Relaxed structures from a DFT study of one Kr atom in porous organosilicate glass (SiCOH) with two methyl groups to three Si (modelled as Si27C18O45H54)

They can include metastable forms, forms that only their symmetry keeps from distorting, and reference structures, such as a clean host or a free molecule. Many lattices were held, and may come from another functional. Learned potentials proposed many of the starting structures, and made any amorphous part.

A cell of the film with one added Kr (18 C, 54 H, 1 Kr, 45 O and 27 Si atoms), relaxed in r2SCAN+rVV10:
145
Lattice="12.5733 0.129 0.0919 0.1428 13.7754 0.4231 0.101 0.4051 12.913" pbc="T T T"
Si 7.809 1.086 0.347
C 9.569 1.594 0.31
O 2.694 4.613 0.273
O 0.218 2.265 0.513
H 9.862 5.513 0.592
Si 1.918 5.94 0.757
O 0.475 8.835 0.766
O 6.895 2.29 0.965
O 0.334 5.588 0.95
H 9.957 1.771 1.317
H 10.413 3.988 1.306
Si 11.515 8.713 1.34
O 2.833 10.677 1.315
Si 5.336 2.517 1.353
O 6.169 11.46 1.356
C 10.205 5.04 1.519
O 2.246 1.109 1.678
O 7.768 13.553 1.704
Si 10.091 11.337 1.766
Si 0.766 1.703 1.919
H 5.497 4.885 1.996
O 4.825 1.154 2.103
Si 11.711 5.882 2.138
O 10.941 10.004 2.1
H 9.391 5.088 2.248
H 3.674 6.866 2.221
C 2.618 6.6 2.327
O 8.595 11.146 2.329
Si 7.291 12.14 2.327
O 11.44 7.474 2.366
C 5.152 3.962 2.474
O 10.811 12.594 2.453
Si 3.439 0.485 2.578
O 12.392 0.673 2.592
H 2.066 7.502 2.616
H 4.098 4.096 2.738
Si 3.014 11.185 2.836
O 3.681 12.668 2.81
O 0.834 2.906 2.999
H 8.075 2.848 3.105
H 2.526 5.876 3.143
H 5.028 9.857 3.301
H 5.721 3.82 3.396
O 1.53 11.273 3.506
O 12.197 5.309 3.588
Si 11.411 13.484 3.642
C 4.06 10.008 3.788
O 10.076 0.583 3.872
H 3.562 9.037 3.865
O 3.157 0.827 4.133
O 10.97 3.057 4.109
Si 12.407 3.796 4.113
C 6.765 12.345 4.074
C 8.161 2.648 4.177
H 5.902 13.003 4.18
H 7.384 1.922 4.441
H 6.54 11.385 4.547
Si 9.826 2.013 4.604
H 7.608 12.794 4.613
H 7.957 3.579 4.718
H 4.239 10.376 4.804
O 12.071 12.566 4.796
Si 0.897 11.643 4.961
Kr 9.693 7.763 5.373
Si 2.574 0.253 5.543
O 0.474 3.695 5.498
H 12.497 9.581 5.519
O 1.954 12.615 5.729
C 0.575 10.144 5.97
O 1.488 1.32 6.097
O 9.976 1.805 6.203
H 1.506 9.62 6.207
H 4.918 13.203 6.619
Si 0.886 2.688 6.72
H 4.418 0.946 7.024
H 10.134 4.793 7.032
H 12.658 10.533 7.006
H 9.069 12.983 7.137
C 4.126 13.772 7.118
H 3.038 3.721 7.283
Si 10.486 2.433 7.617
O 12.115 2.444 7.643
H 10.713 12.613 7.654
C 2.103 3.52 7.817
H 8.734 4.128 7.896
C 9.828 4.136 7.855
C 9.669 12.64 7.986
H 3.823 13.211 8.005
H 1.715 4.478 8.177
H 9.363 11.619 8.236
H 2.338 2.906 8.694
O 9.966 1.441 8.784
H 10.196 4.575 8.787
H 0.382 13.566 9.065
H 10.576 8.021 9.179
H 1.55 12.229 9.172
H 2.095 13.914 9.287
Si 9.451 13.746 9.44
C 1.295 13.22 9.563
H 5.026 1.534 9.693
O 7.872 13.917 9.787
H 12.532 3.733 9.902
H 4.589 4.143 9.962
H 4.727 13.591 10.063
H 3.407 5.448 10.17
C 10.304 7.849 10.225
C 5.053 0.592 10.25
H 9.218 7.945 10.315
H 10.581 6.822 10.482
C 4.163 4.847 10.684
O 10.21 13.148 10.748
H 11.162 3.236 10.9
C 12.17 3.659 10.931
O 10.747 10.57 10.935
H 4.962 5.52 11.01
O 0.214 8.743 11.123
Si 6.922 13.908 11.111
H 4.447 0.718 11.154
Si 11.159 9.04 11.322
H 12.117 4.667 11.359
Si 1.079 13.206 11.39
O 0.597 0.922 11.485
H 6.917 9.343 11.507
O 2.27 2.947 11.621
Si 10.875 12.018 11.661
O 7.386 1.191 11.756
O 6.993 12.413 11.759
Si 0.724 2.492 11.853
O 2.398 10.031 11.902
O 12.438 12.338 11.921
Si 3.435 3.963 12.123
O 2.418 12.666 12.143
O 4.664 11.316 12.248
Si 1.346 8.874 12.284
O 2.127 7.468 12.478
C 6.993 9.694 12.541
H 9.792 2.92 12.646
Si 3.106 11.292 12.642
Si 6.221 11.354 12.714
H 10.288 1.223 12.761
H 8.052 9.725 12.816
O 4.582 3.119 12.899
O 10.757 8.795 12.899
O 10.114 11.978 13.083
H 6.497 8.96 13.185

A cell of the film with one added Kr (18 C, 54 H, 1 Kr, 45 O and 27 Si atoms), relaxed in r2SCAN+rVV10:
145
Lattice="13.3844 -0.1208 0.0651 -0.1024 13.5384 -0.6705 0.1121 -0.6492 11.4552" pbc="T T T"
C 0.838 7.935 0.15
H 11.131 5.353 0.231
H 0.433 6.92 0.225
C 7.536 11.943 0.186
O 10.366 12.149 0.198
H 2.709 0.257 0.394
O 6.101 4.784 0.372
H 0.048 8.647 0.407
H 7.545 10.862 0.358
Si 8.504 2.005 0.523
Si 11.828 11.521 0.513
H 1.849 12.398 0.481
H 6.616 12.346 0.62
C 2.609 13.171 0.624
H 3.586 12.683 0.68
O 12.233 1.336 0.791
O 5.088 1.597 0.911
H 1.635 8.019 0.891
Si 9.025 12.725 0.931
O 12.704 12.618 1.344
O 9.104 0.806 1.419
O 11.72 10.179 1.397
O 7.884 3.149 1.483
H 1.76 10.468 1.525
Si 6.715 4.26 1.786
Si 12.745 0.706 2.185
H 8.24 6.121 2.188
H 2.829 9.231 2.191
H 11.097 7.344 2.429
C 2.303 10.161 2.423
O 0.838 1.377 2.488
Si 4.979 1.993 2.486
H 9.622 8.318 2.496
O 9.103 12.375 2.511
O 5.526 3.524 2.64
H 3.057 10.927 2.631
Si 2.304 0.704 2.731
Kr 12.848 4.649 2.671
C 7.419 5.655 2.742
O 3.409 1.895 2.905
H 6.662 6.42 2.939
C 10.591 8.145 2.977
Si 11.585 9.69 2.952
H 7.042 0.847 3.197
O 11.703 1.118 3.346
H 5.618 -0.17 3.505
C 5.998 0.858 3.525
O 13.069 9.419 3.539
H 7.814 5.31 3.702
O 10.859 10.868 3.807
Si 1.194 9.961 3.886
H 2.257 5.452 3.99
H 10.405 7.795 3.996
Si 9.708 12.007 3.974
O 2.235 -0.11 4.147
H 4.769 8.347 4.166
H 5.987 1.197 4.566
H 3.653 4.547 4.584
H 4.667 10.048 4.647
Si 1.113 12.944 4.644
H 2.024 3.864 4.709
H 7.884 10.525 4.689
C 2.606 4.787 4.788
O 1.156 11.339 4.75
Si 11.793 0.712 4.932
O 1.78 8.804 4.869
C 4.634 9.019 5.02
O 13.1 -0.241 5.062
C 8.362 11.428 5.081
H 7.592 12.199 5.183
O 10.489 -0.195 5.291
H 12.307 7.558 5.471
H 12.724 2.846 5.639
H 3.402 2.455 5.743
H 5.484 8.879 5.695
Si 3.049 8.629 5.878
C 11.926 2.189 6.003
H 11.002 2.775 6.036
H 4.185 11.991 6.013
H 4.401 1.057 6.126
H 8.751 11.204 6.08
Si 2.38 5.629 6.403
O 3.082 7.097 6.384
C 12.356 7.891 6.511
H 12.96 8.802 6.537
H 5.581 12.978 6.497
C 3.804 1.862 6.566
O 1.656 0.012 6.733
O 0.789 5.794 6.709
H 11.342 8.136 6.843
C 4.905 12.178 6.816
H 5.5 11.27 6.95
H 12.188 1.906 7.027
H 4.46 2.503 7.162
O 2.85 9.594 7.162
H 11.718 12.009 7.198
H 9.735 0.768 7.413
Si 2.476 1.115 7.593
O 3.099 4.815 7.625
Si 13.073 6.574 7.572
H 11.225 10.398 7.747
O 1.407 2.218 8.137
O 11.858 5.59 8.053
C 11.507 11.4 8.084
H 8.345 1.536 8.208
H 7.446 3.936 8.255
C 9.26 0.959 8.379
O 0.814 10.729 8.354
Si 4.064 12.635 8.394
Si 2.313 10.161 8.57
H 10.652 11.84 8.606
H 8.96 -0.003 8.808
O 0.417 7.339 8.818
O 3.113 0.323 8.866
O 10.726 3.338 8.939
O 3.307 11.348 9.039
Si 3.281 4.991 9.227
Si 12.972 11.321 9.19
C 7.506 4.252 9.301
Si 11.775 4.536 9.289
H 7.641 5.339 9.307
O 13.269 3.911 9.436
Si 10.381 1.859 9.521
Si 1.113 3.006 9.524
O 0.075 12.923 9.608
O 11.792 1.063 9.696
H 8.401 3.81 9.742
O 4.811 4.791 9.666
O 2.8 6.463 9.656
O 2.274 9.013 9.709
Si 1.607 7.538 9.911
O 2.412 3.845 9.982
O 5.286 -0.397 10.126
O 5.537 2.268 10.075
Si 5.984 3.839 10.239
O 12.645 10.488 10.566
H 7.602 11.468 10.562
O 0.758 1.92 10.667
H 10.152 5.674 10.69
Si 12.959 0.7 10.751
C 11.198 5.375 10.823
Si 5.843 0.897 10.892
O 7.451 0.737 11.029
O 9.73 2.017 11.013
H 11.777 6.275 11.046

A cell of the film with one added Kr (18 C, 54 H, 1 Kr, 45 O and 27 Si atoms), relaxed in r2SCAN+rVV10:
145
Lattice="13.3844 -0.1208 0.0651 -0.1024 13.5384 -0.6705 0.1121 -0.6492 11.4552" pbc="T T T"
C 0.912 7.928 0.195
C 7.54 11.934 0.158
O 10.365 12.14 0.189
O 6.106 4.764 0.35
H 11.319 5.251 0.321
H 0.498 6.916 0.266
H 7.556 10.852 0.325
H 2.707 0.239 0.374
Kr 5.241 8.426 0.357
Si 8.511 2.008 0.523
H 0.137 8.644 0.484
Si 11.83 11.522 0.51
H 1.846 12.385 0.471
H 6.612 12.327 0.587
C 2.604 13.16 0.609
H 3.582 12.673 0.673
O 12.236 1.333 0.771
O 5.068 1.611 0.867
H 1.732 7.992 0.913
Si 9.021 12.718 0.916
O 12.692 12.624 1.348
O 9.104 0.801 1.413
O 11.725 10.178 1.393
O 7.896 3.154 1.484
H 1.779 10.464 1.542
Si 6.713 4.255 1.772
Si 12.742 0.714 2.171
H 8.19 6.157 2.168
H 2.836 9.235 2.242
Si 4.974 1.984 2.449
O 0.838 1.381 2.465
H 11.078 7.35 2.451
H 9.608 8.333 2.502
C 2.306 10.168 2.453
O 9.089 12.367 2.497
O 5.525 3.512 2.62
Si 2.3 0.701 2.711
C 7.383 5.67 2.724
H 3.058 10.935 2.664
O 3.408 1.887 2.881
H 6.604 6.413 2.915
C 10.575 8.161 2.987
Si 11.579 9.7 2.951
H 7.038 0.826 3.145
O 11.703 1.146 3.328
H 5.612 -0.192 3.442
C 5.993 0.836 3.471
O 13.06 9.422 3.543
H 7.786 5.341 3.686
O 10.861 10.887 3.798
Si 1.178 9.976 3.902
H 2.015 5.374 4.025
H 10.383 7.826 4.011
Si 9.704 12.021 3.961
O 2.226 -0.112 4.128
H 4.722 8.346 4.126
H 5.982 1.166 4.516
H 3.486 4.526 4.518
H 4.654 10.036 4.648
Si 1.103 12.964 4.634
H 7.888 10.538 4.697
H 1.897 3.799 4.804
C 2.453 4.742 4.806
O 1.122 11.36 4.753
Si 11.783 0.74 4.914
O 1.753 8.826 4.898
C 4.612 9.001 4.997
O 13.096 -0.201 5.056
C 8.367 11.445 5.08
H 7.596 12.215 5.182
O 10.481 -0.173 5.263
H 12.257 7.572 5.545
H 12.675 2.892 5.627
H 3.442 2.462 5.736
H 5.473 8.832 5.653
Si 3.038 8.613 5.877
C 11.895 2.215 5.993
H 10.959 2.779 6.041
H 4.177 11.988 5.989
H 4.432 1.059 6.124
H 8.763 11.229 6.078
O 3.062 7.067 6.34
Si 2.33 5.618 6.414
H 5.589 12.959 6.459
C 3.835 1.865 6.561
C 12.335 7.924 6.577
H 12.951 8.827 6.572
O 1.667 0.033 6.714
O 0.758 5.821 6.783
C 4.908 12.167 6.785
H 11.331 8.186 6.926
H 5.494 11.251 6.912
H 12.173 1.926 7.012
H 4.489 2.502 7.163
O 2.873 9.55 7.187
H 11.749 11.987 7.184
H 9.74 0.794 7.406
Si 2.499 1.121 7.58
O 3.086 4.808 7.617
Si 13.056 6.615 7.646
H 11.233 10.391 7.756
O 1.436 2.226 8.13
C 11.53 11.393 8.079
H 8.355 1.566 8.204
H 7.476 3.969 8.242
O 11.839 5.648 8.155
C 9.266 0.984 8.373
O 0.841 10.719 8.364
Si 4.084 12.63 8.369
Si 2.34 10.151 8.583
H 10.682 11.853 8.596
H 8.961 0.021 8.797
O 3.13 0.315 8.849
O 0.419 7.388 8.877
O 10.74 3.356 8.962
O 3.337 11.345 9.027
Si 3.288 4.993 9.217
Si 12.993 11.317 9.187
C 7.524 4.277 9.29
Si 11.795 4.539 9.343
H 7.646 5.366 9.306
O 13.295 3.915 9.415
Si 10.392 1.868 9.521
Si 1.135 3.009 9.518
O 4.824 4.795 9.641
O 2.81 6.468 9.637
O 0.09 12.925 9.592
O 11.802 1.066 9.68
H 8.42 3.842 9.735
O 2.309 9.025 9.745
Si 1.637 7.551 9.944
O 5.559 2.27 10.028
O 2.43 3.849 9.987
O 5.316 -0.395 10.088
Si 5.999 3.842 10.213
H 7.614 11.463 10.535
O 12.661 10.496 10.568
Si 12.97 0.7 10.734
O 0.768 1.921 10.655
Si 5.853 0.904 10.86
C 11.274 5.294 10.941
H 10.203 5.523 10.901
O 7.458 0.747 11.026
O 9.743 2.014 11.016
H 11.807 6.225 11.15

A cell of the film with one added Kr (18 C, 54 H, 1 Kr, 45 O and 27 Si atoms), relaxed in r2SCAN+rVV10:
145
Lattice="13.3844 -0.1208 0.0651 -0.1024 13.5384 -0.6705 0.1121 -0.6492 11.4552" pbc="T T T"
C 0.888 7.933 0.189
C 7.527 11.935 0.177
O 10.356 12.129 0.19
O 6.124 4.772 0.344
H 11.306 5.269 0.302
H 0.475 6.921 0.261
H 7.539 10.852 0.34
H 2.712 0.238 0.374
Si 8.509 2.003 0.523
H 0.109 8.649 0.467
Si 11.824 11.516 0.506
H 1.847 12.387 0.47
H 6.606 12.332 0.617
C 2.607 13.159 0.608
H 3.583 12.669 0.672
O 12.229 1.336 0.776
O 5.066 1.614 0.868
H 1.7 8.002 0.915
Si 9.017 12.714 0.922
O 12.688 12.62 1.339
O 9.106 0.796 1.41
O 11.729 10.172 1.389
O 7.891 3.144 1.488
H 1.784 10.465 1.532
Si 6.718 4.256 1.769
Si 12.74 0.709 2.172
H 8.227 6.128 2.182
H 2.855 9.242 2.22
Si 4.971 1.994 2.447
H 11.112 7.338 2.45
C 2.319 10.169 2.438
O 0.836 1.374 2.465
H 9.634 8.308 2.494
O 9.093 12.368 2.503
O 5.519 3.524 2.612
H 3.064 10.943 2.648
Si 2.301 0.701 2.709
C 7.401 5.661 2.726
O 3.405 1.893 2.878
H 6.635 6.421 2.905
Si 11.591 9.693 2.947
C 10.6 8.145 2.983
H 7.037 0.841 3.148
O 11.706 1.132 3.337
H 5.612 -0.177 3.446
C 5.992 0.851 3.474
O 13.075 9.427 3.538
H 7.783 5.326 3.695
O 10.863 10.874 3.794
Si 1.197 9.971 3.892
H 2.05 5.385 4.023
H 10.407 7.81 4.006
Si 9.708 12.009 3.965
O 2.232 -0.11 4.128
H 4.758 8.331 4.165
H 5.981 1.182 4.518
H 3.517 4.537 4.529
H 4.662 10.031 4.648
Si 1.115 12.955 4.633
H 7.896 10.519 4.696
H 1.925 3.808 4.797
C 2.481 4.751 4.807
O 1.153 11.351 4.751
Si 11.791 0.721 4.921
O 1.773 8.815 4.88
C 4.629 9.003 5.02
O 13.102 -0.227 5.054
C 8.371 11.427 5.081
H 7.597 12.194 5.184
O 10.489 -0.19 5.273
H 12.269 7.572 5.53
H 12.697 2.865 5.642
H 3.443 2.458 5.736
H 5.481 8.859 5.692
Si 3.045 8.615 5.88
C 11.912 2.192 6.004
H 4.178 11.982 5.994
H 4.44 1.062 6.133
H 10.979 2.761 6.052
H 8.767 11.209 6.079
Si 2.34 5.621 6.416
O 3.069 7.073 6.356
H 5.592 12.95 6.467
C 3.837 1.866 6.564
C 12.344 7.922 6.564
H 12.965 8.822 6.562
O 1.671 0.03 6.714
O 0.764 5.818 6.771
C 4.908 12.159 6.791
H 11.341 8.189 6.909
H 5.492 11.242 6.92
H 12.186 1.898 7.023
H 4.486 2.508 7.167
O 2.855 9.561 7.18
H 11.743 11.997 7.177
H 9.73 0.791 7.406
Si 2.501 1.118 7.582
O 3.086 4.811 7.625
Si 13.057 6.608 7.632
H 11.225 10.4 7.747
O 1.437 2.223 8.132
O 11.837 5.638 8.13
C 11.521 11.402 8.071
H 8.345 1.564 8.205
H 7.45 3.979 8.219
C 9.257 0.981 8.373
O 0.829 10.729 8.358
Si 4.082 12.626 8.373
Si 2.326 10.156 8.579
H 10.672 11.861 8.586
H 8.952 0.019 8.798
O 3.132 0.314 8.85
O 0.412 7.374 8.87
O 10.729 3.354 8.955
O 3.326 11.344 9.029
Kr 5.83 8.541 9.061
Si 3.282 4.995 9.225
Si 12.981 11.323 9.183
C 7.511 4.287 9.267
Si 11.788 4.538 9.326
H 7.624 5.377 9.283
O 13.285 3.91 9.403
Si 10.383 1.869 9.52
Si 1.127 3.008 9.516
O 2.807 6.472 9.647
O 0.079 12.927 9.596
O 11.793 1.069 9.683
H 8.417 3.859 9.699
O 4.816 4.795 9.654
O 2.29 9.026 9.738
Si 1.625 7.55 9.941
O 5.564 2.27 10.03
O 2.418 3.852 9.99
O 5.313 -0.399 10.093
Si 6 3.845 10.21
O 12.648 10.494 10.559
H 7.589 11.466 10.555
Si 12.96 0.703 10.738
O 0.758 1.923 10.656
Si 5.852 0.902 10.862
C 11.264 5.306 10.918
H 10.193 5.535 10.873
O 7.456 0.739 11.029
O 9.734 2.017 11.014
H 11.797 6.238 11.121

A cell of the film with one added Kr (18 C, 54 H, 1 Kr, 45 O and 27 Si atoms), relaxed in r2SCAN+rVV10:
145
Lattice="13.3844 -0.1208 0.0651 -0.1024 13.5384 -0.6705 0.1121 -0.6492 11.4552" pbc="T T T"
H 11.687 6.831 -0.272
C 7.542 11.945 0.15
C 0.898 7.928 0.199
O 10.369 12.152 0.192
O 6.099 4.777 0.346
H 11.394 5.18 0.326
H 0.489 6.914 0.268
H 7.544 10.865 0.329
H 2.71 0.248 0.37
Si 8.508 2.012 0.52
H 0.117 8.64 0.481
Si 11.833 11.527 0.503
H 1.843 12.395 0.463
H 6.613 12.354 0.559
C 2.604 13.167 0.603
H 3.579 12.676 0.666
O 12.231 1.331 0.77
O 5.067 1.618 0.867
H 1.713 7.998 0.922
Si 9.021 12.725 0.915
O 12.699 12.624 1.344
O 9.101 0.809 1.414
O 11.731 10.177 1.377
O 7.889 3.161 1.476
H 1.78 10.473 1.532
Si 6.709 4.264 1.766
Si 12.743 0.714 2.17
H 8.209 6.146 2.169
H 2.851 9.25 2.223
Si 4.973 1.993 2.448
H 11.084 7.347 2.437
C 2.312 10.176 2.44
O 0.837 1.385 2.463
H 9.617 8.335 2.473
O 9.084 12.371 2.496
O 5.521 3.522 2.617
Si 2.3 0.706 2.707
C 7.392 5.671 2.721
H 3.055 10.95 2.656
O 3.407 1.893 2.881
H 6.623 6.425 2.911
Si 11.586 9.698 2.935
C 10.579 8.161 2.968
H 7.039 0.839 3.143
O 11.703 1.14 3.327
H 5.615 -0.182 3.438
C 5.995 0.846 3.47
O 13.066 9.418 3.528
H 7.787 5.334 3.684
O 10.869 10.888 3.78
Si 1.183 9.974 3.888
H 1.956 5.35 4.034
H 10.377 7.829 3.99
Si 9.708 12.015 3.955
O 2.225 -0.11 4.122
H 4.743 8.328 4.153
H 5.983 1.174 4.515
H 3.438 4.515 4.512
Si 1.106 12.962 4.628
H 4.666 10.022 4.66
H 7.902 10.519 4.687
O 1.123 11.357 4.741
H 1.858 3.781 4.828
C 2.408 4.727 4.814
Si 11.782 0.737 4.914
O 1.759 8.826 4.886
C 4.62 8.989 5.017
O 13.099 -0.2 5.058
C 8.381 11.423 5.078
H 7.608 12.188 5.198
O 10.483 -0.18 5.263
H 12.239 7.559 5.55
H 12.667 2.891 5.625
H 3.445 2.46 5.742
H 5.471 8.827 5.687
Si 3.034 8.605 5.876
C 11.889 2.212 5.992
H 10.951 2.773 6.04
H 4.192 11.98 5.992
H 4.441 1.06 6.127
H 8.787 11.194 6.068
O 3.046 7.057 6.33
Si 2.306 5.613 6.417
H 5.598 12.958 6.464
C 3.839 1.862 6.565
C 12.321 7.924 6.577
H 12.947 8.821 6.558
O 1.675 0.023 6.71
O 0.739 5.826 6.8
C 4.92 12.163 6.79
H 11.321 8.202 6.924
H 5.51 11.25 6.918
H 12.169 1.925 7.011
H 4.49 2.499 7.171
O 2.862 9.536 7.189
H 11.757 12.054 7.194
H 9.733 0.782 7.405
Si 2.503 1.111 7.58
O 3.07 4.805 7.616
Si 13.036 6.623 7.659
H 11.273 10.422 7.687
O 1.438 2.213 8.13
C 11.541 11.415 8.058
H 8.347 1.557 8.202
H 7.469 3.97 8.238
O 11.816 5.662 8.176
C 9.259 0.975 8.372
O 0.845 10.729 8.36
Si 4.089 12.623 8.371
Si 2.338 10.148 8.584
H 10.675 11.831 8.584
H 8.955 0.014 8.799
O 3.131 0.304 8.848
O 0.399 7.401 8.887
O 10.732 3.351 8.95
O 3.345 11.335 9.025
Si 3.276 4.995 9.215
Si 12.995 11.328 9.178
C 7.516 4.28 9.286
Si 11.789 4.53 9.342
H 7.643 5.368 9.301
O 13.291 3.91 9.38
Si 10.384 1.865 9.516
Si 1.13 3.006 9.509
O 4.813 4.798 9.637
O 2.793 6.469 9.634
O 0.093 12.934 9.588
O 11.795 1.065 9.679
H 8.409 3.841 9.733
Kr 9.699 8.46 9.798
O 2.298 9.028 9.751
Si 1.624 7.555 9.949
O 5.555 2.274 10.029
O 2.42 3.849 9.986
O 5.315 -0.395 10.093
Si 5.99 3.848 10.21
H 7.635 11.461 10.524
O 12.657 10.506 10.556
Si 12.963 0.704 10.733
O 0.754 1.932 10.656
Si 5.85 0.908 10.861
O 7.455 0.749 11.024
O 9.738 2.017 11.011
C 11.292 5.237 10.97
H 10.213 5.425 10.975

A cell of the film with one added Kr (18 C, 54 H, 1 Kr, 45 O and 27 Si atoms), relaxed in r2SCAN+rVV10:
145
Lattice="13.3844 -0.1208 0.0651 -0.1024 13.5384 -0.6705 0.1121 -0.6492 11.4552" pbc="T T T"
H 11.609 6.818 -0.243
C 7.516 11.905 0.118
C 0.738 8.018 0.218
O 10.35 12.076 0.15
H 2.68 0.264 0.323
O 6.246 4.75 0.314
H 11.217 5.18 0.33
H 0.422 6.976 0.335
H 7.497 10.826 0.299
H 13.255 8.548 0.424
H 1.811 12.418 0.427
Si 8.511 1.976 0.485
Si 11.828 11.502 0.486
H 6.598 12.334 0.534
H 3.55 12.692 0.621
C 2.577 13.187 0.56
O 12.193 1.341 0.745
O 5.053 1.594 0.832
Si 9.009 12.671 0.869
H 1.458 8.232 1.007
O 9.11 0.747 1.335
O 12.671 12.633 1.301
O 11.747 10.177 1.398
O 7.929 3.089 1.503
H 1.831 10.554 1.577
Si 6.774 4.223 1.76
Kr 3.539 6.258 1.787
Si 12.715 0.72 2.139
H 8.302 6.067 2.224
H 2.855 9.268 2.224
O 0.809 1.398 2.423
Si 4.957 1.99 2.407
H 11.278 7.314 2.495
H 9.756 8.217 2.455
C 2.359 10.211 2.471
O 9.076 12.345 2.455
O 5.538 3.508 2.564
Si 2.279 0.734 2.66
C 7.458 5.607 2.746
H 3.137 10.947 2.695
O 3.383 1.929 2.82
H 6.701 6.378 2.92
C 10.707 8.107 2.988
Si 11.618 9.704 2.958
H 6.995 0.811 3.139
O 11.688 1.137 3.313
H 5.554 -0.195 3.402
C 5.944 0.829 3.446
O 13.103 9.536 3.576
H 7.815 5.253 3.717
O 10.807 10.842 3.786
Si 1.238 10.029 3.928
Si 9.671 11.997 3.928
H 10.484 7.785 4.009
O 2.223 -0.074 4.08
H 1.83 5.127 4.157
H 4.766 8.304 4.194
H 5.913 1.152 4.492
H 3.382 4.397 4.578
Si 1.118 13.001 4.598
H 4.689 9.997 4.708
H 7.817 10.558 4.657
O 1.246 11.408 4.798
Si 11.785 0.685 4.885
C 2.367 4.582 4.941
O 1.778 8.852 4.908
O 13.08 -0.296 4.976
C 8.312 11.457 5.039
H 1.864 3.618 5.063
C 4.638 8.963 5.06
H 7.558 12.244 5.129
O 10.468 -0.206 5.229
H 12.286 7.526 5.541
H 3.571 2.432 5.742
H 12.773 2.766 5.676
H 5.483 8.795 5.737
Si 3.042 8.575 5.897
C 11.954 2.119 6.01
H 8.694 11.238 6.041
H 4.133 11.974 5.954
H 11.048 2.728 6.067
H 4.548 1.077 6.294
O 3.035 7.011 6.287
H 5.569 12.91 6.422
Si 2.304 5.574 6.482
O 1.615 0.186 6.643
C 3.9 1.891 6.63
C 12.336 7.902 6.566
H 12.951 8.806 6.555
C 4.866 12.14 6.752
O 0.738 5.797 6.855
H 11.323 8.171 6.882
H 5.428 11.212 6.886
H 12.206 1.78 7.021
O 2.866 9.46 7.243
H 11.736 11.968 7.17
H 4.489 2.571 7.252
H 9.737 0.769 7.37
Si 2.496 1.172 7.577
O 3.082 4.855 7.727
Si 13.037 6.62 7.68
H 11.23 10.367 7.735
H 7.268 3.988 8.1
C 11.521 11.369 8.062
H 8.35 1.553 8.152
O 1.473 2.301 8.151
O 11.813 5.671 8.204
C 9.258 0.969 8.332
O 0.841 10.724 8.343
Si 4.052 12.623 8.336
Si 2.328 10.136 8.602
H 10.669 11.821 8.581
H 8.948 0.011 8.763
O 3.066 0.279 8.816
O 10.722 3.35 8.927
O 0.401 7.424 8.891
O 3.336 11.332 9.015
C 7.433 4.28 9.142
H 7.586 5.365 9.159
Si 12.983 11.299 9.172
Si 3.253 5.036 9.33
Si 11.759 4.533 9.362
Si 10.378 1.86 9.482
H 8.358 3.815 9.485
O 13.26 3.917 9.455
O 11.792 1.064 9.645
Si 1.119 3.031 9.554
O 0.057 12.911 9.587
O 4.783 4.842 9.774
O 2.757 6.503 9.762
O 2.263 9.06 9.809
O 5.293 -0.37 10.029
O 5.523 2.295 10.02
Si 1.574 7.593 10.005
O 2.385 3.884 10.079
Si 5.995 3.858 10.201
O 12.664 10.465 10.549
H 7.602 11.421 10.491
O 0.754 1.9 10.646
Si 12.944 0.692 10.714
Si 5.831 0.914 10.823
H 10.124 5.474 10.902
O 7.436 0.758 10.986
O 9.725 2.004 10.974
C 11.194 5.244 10.965
